Relaxed structures: Fm-3m Pd(110) on Cmcm Sr2Ta2O7(010)

2 cells of Pd(110) on 1 of Sr2Ta2O7(010), with [001] along [100]; the film is strained by +3.2% and +1.5% in the plane and −1.7% along its normal. The learned potential PET-MAD placed the film on the substrate, for up to three pairs of terminations. DFT then relaxed up to 6 Å on each side of the interface, with the rest of the substrate held and the rest of the film rigid, and the same atoms of each slab alone.

The interface (O28Pd18Sr8Ta8), relaxed in r2SCAN+rVV10:
62
Lattice="3.9549 0 0 0 5.6893 0 0 0 51.2" pbc="T T F"
O 1.979 2.858 6.865
O 1.978 5.657 6.877
Sr 0 4.257 7.371
Ta 1.979 1.418 7.984
O 0 1.422 8.347
O 1.977 0.03 9.714
O 1.975 2.824 9.706
Ta 1.982 4.268 10.938
Sr 0.005 1.424 10.95
O 0 4.267 11.147
O 1.977 0 12.428
O 1.977 2.845 12.428
O 0 1.422 13.71
Ta 1.977 1.422 13.925
Sr 0 4.267 13.883
O 1.977 2.893 15.133
O 1.977 5.641 15.133
O 0 4.267 16.493
Ta 1.977 4.267 16.779
O 1.977 2.907 18.05
O 1.977 5.627 18.05
Sr 0 1.422 18.216
Sr 1.977 4.267 20.233
O 0 0.062 20.398
O 0 2.783 20.398
Ta 0 1.422 21.67
O 1.977 1.422 21.956
O 0 0.048 23.316
O 0 2.796 23.316
Ta 0 4.267 24.524
Sr 1.977 1.422 24.566
O 1.977 4.267 24.739
O 0 0 26.021
O 0 2.845 26.021
O 1.977 1.423 27.306
Ta 0 1.424 27.516
Sr 1.978 4.269 27.479
O 0 2.89 28.725
O 0 5.644 28.724
O 1.977 4.268 30.087
Ta 0 4.27 30.379
Sr 1.977 1.427 31.636
O 0 2.869 31.591
O 0 5.673 31.589
Pd 3.953 2.874 33.789
Pd 3.953 5.672 33.789
Pd 1.975 1.429 35.002
Pd 1.975 4.274 35.035
Pd 3.952 0.013 36.371
Pd 3.952 2.851 36.371
Pd 1.975 1.435 37.728
Pd 1.975 4.28 37.735
Pd 3.952 0.015 39.071
Pd 3.952 2.86 39.071
Pd 1.976 1.437 40.389
Pd 1.976 4.282 40.389
Pd 0 0.017 41.729
Pd 0 2.862 41.729
Pd 1.978 1.437 43.127
Pd 1.978 4.282 43.127
Pd 0 0.013 44.344
Pd 0 2.857 44.344

The strained slab of Fm-3m Pd(110) alone (Pd18), relaxed in r2SCAN+rVV10:
18
Lattice="3.9549 0 0 0 5.6893 0 0 0 24" pbc="T T F"
Pd 3.95 0.016 6.737
Pd 3.95 2.861 6.737
Pd 1.972 1.438 7.918
Pd 1.972 4.283 7.918
Pd 3.949 0.015 9.335
Pd 3.949 2.86 9.335
Pd 1.971 1.437 10.662
Pd 1.971 4.282 10.662
Pd 3.949 0.015 12.01
Pd 3.949 2.86 12.01
Pd 1.972 1.438 13.328
Pd 1.972 4.282 13.328
Pd 3.951 0.017 14.667
Pd 3.951 2.862 14.667
Pd 1.974 1.437 16.066
Pd 1.974 4.282 16.066
Pd 3.951 0.013 17.283
Pd 3.951 2.857 17.283
